Relaxed structures from a DFT study of gaseous InMe3(NCMe); name: (acetonitrile)trimethylindium

They can include metastable forms and fragments. An ion may have rearranged or come apart. Learned potentials proposed many of the starting structures.

The neutral form of InMe3(NCMe) (5 C, 12 H, 1 In and 1 N atoms, singlet), relaxed in ωB97X-D3(BJ):
19
pbc="F F F"
In 0.038 -0.953 0.894
C 1.634 -2.054 -0.064
H 1.889 -2.958 0.512
H 1.344 -2.377 -1.077
H 2.548 -1.444 -0.144
C -2.009 -1.588 0.599
H -2.715 -0.768 0.807
H -2.262 -2.422 1.274
H -2.176 -1.935 -0.433
C 0.505 0.363 2.547
H 1.459 0.889 2.382
H -0.286 1.117 2.693
H 0.598 -0.205 3.487
C -0.108 2.75 -2.583
C -0.068 1.682 -1.585
N -0.036 0.845 -0.803
H -0.133 3.726 -2.079
H 0.785 2.693 -3.221
H -1.007 2.639 -3.206

The cation of InMe3(NCMe) (5 C, 12 H, 1 In and 1 N atoms, charge +1, doublet), relaxed in ωB97X-D3(BJ):
19
pbc="F F F"
In 0.598 -0.701 0.916
C 1.523 -2.182 -0.255
H 1.525 -3.147 0.269
H 0.986 -2.287 -1.209
H 2.563 -1.889 -0.463
C -1.819 -1.624 0.679
H -2.347 -0.706 0.956
H -1.735 -2.419 1.427
H -1.756 -1.898 -0.379
C 0.229 0.474 2.619
H 1.095 1.127 2.809
H -0.658 1.1 2.452
H 0.066 -0.16 3.502
C -0.097 2.736 -2.566
C 0.056 1.704 -1.546
N 0.178 0.893 -0.745
H -0.288 3.704 -2.081
H 0.825 2.798 -3.162
H -0.942 2.478 -3.221

The anion of InMe3(NCMe) (5 C, 12 H, 1 In and 1 N atoms, charge -1, doublet), relaxed in ωB97X-D3(BJ):
19
pbc="F F F"
In 0.112 -0.713 0.57
C 1.633 -2.223 0.071
H 1.666 -3.036 0.819
H 1.426 -2.679 -0.913
H 2.637 -1.768 0.025
C -1.949 -1.459 0.441
H -2.663 -0.62 0.501
H -2.184 -2.166 1.258
H -2.121 -1.981 -0.516
C 0.569 0.429 2.39
H 1.593 0.838 2.351
H -0.13 1.276 2.497
H 0.489 -0.195 3.299
C -0.261 2.753 -2.403
C -0.394 1.736 -1.279
N 0.291 0.754 -1.059
H -0.109 3.761 -1.982
H 0.587 2.509 -3.076
H -1.192 2.785 -2.993

The neutral form of InMe2(NCMe) (4 C, 9 H, 1 In and 1 N atoms, doublet), relaxed in ωB97X-D3(BJ):
15
pbc="F F F"
In -1.076 0.753 1.426
C -1.653 -1.336 1.696
H -1.851 -1.806 0.718
H -2.569 -1.407 2.306
H -0.859 -1.901 2.207
C -1.925 1.888 -0.237
H -2.886 2.34 0.057
H -1.247 2.698 -0.548
H -2.103 1.224 -1.099
C 3.1 -0.523 -1.345
C 1.899 -0.184 -0.583
N 0.957 0.082 0.015
H 3.987 -0.119 -0.837
H 3.033 -0.092 -2.354
H 3.193 -1.615 -1.422

The cation of InMe2(NCMe) (4 C, 9 H, 1 In and 1 N atoms, charge +1, singlet), relaxed in ωB97X-D3(BJ):
15
pbc="F F F"
In 1.264 -0.946 -0.149
C 2.134 -0.049 -1.824
H 3.058 -0.564 -2.118
H 1.42 -0.077 -2.66
H 2.362 1.002 -1.591
C 0.906 -2.231 1.459
H 1.691 -2.994 1.542
H -0.067 -2.724 1.317
H 0.871 -1.643 2.388
C -2.667 2 0.319
C -1.507 1.129 0.184
N -0.593 0.443 0.077
H -3.057 1.932 1.345
H -2.371 3.037 0.103
H -3.444 1.684 -0.393

The anion of InMe2(NCMe) (4 C, 9 H, 1 In and 1 N atoms, charge -1, singlet), relaxed in ωB97X-D3(BJ):
15
pbc="F F F"
In -0.728 -1.012 1.057
C -2.906 -1.609 0.818
H -3.171 -1.633 -0.258
H -3.543 -0.833 1.288
H -3.171 -2.586 1.263
C -0.989 0.859 -0.251
H -2.022 1.244 -0.155
H -0.29 1.689 -0.038
H -0.85 0.571 -1.314
C 2.474 0.588 -0.289
C 3.894 0.469 -0.627
N 5.011 0.385 -0.896
H 2.297 1.513 0.277
H 2.13 -0.261 0.326
H 1.862 0.615 -1.201
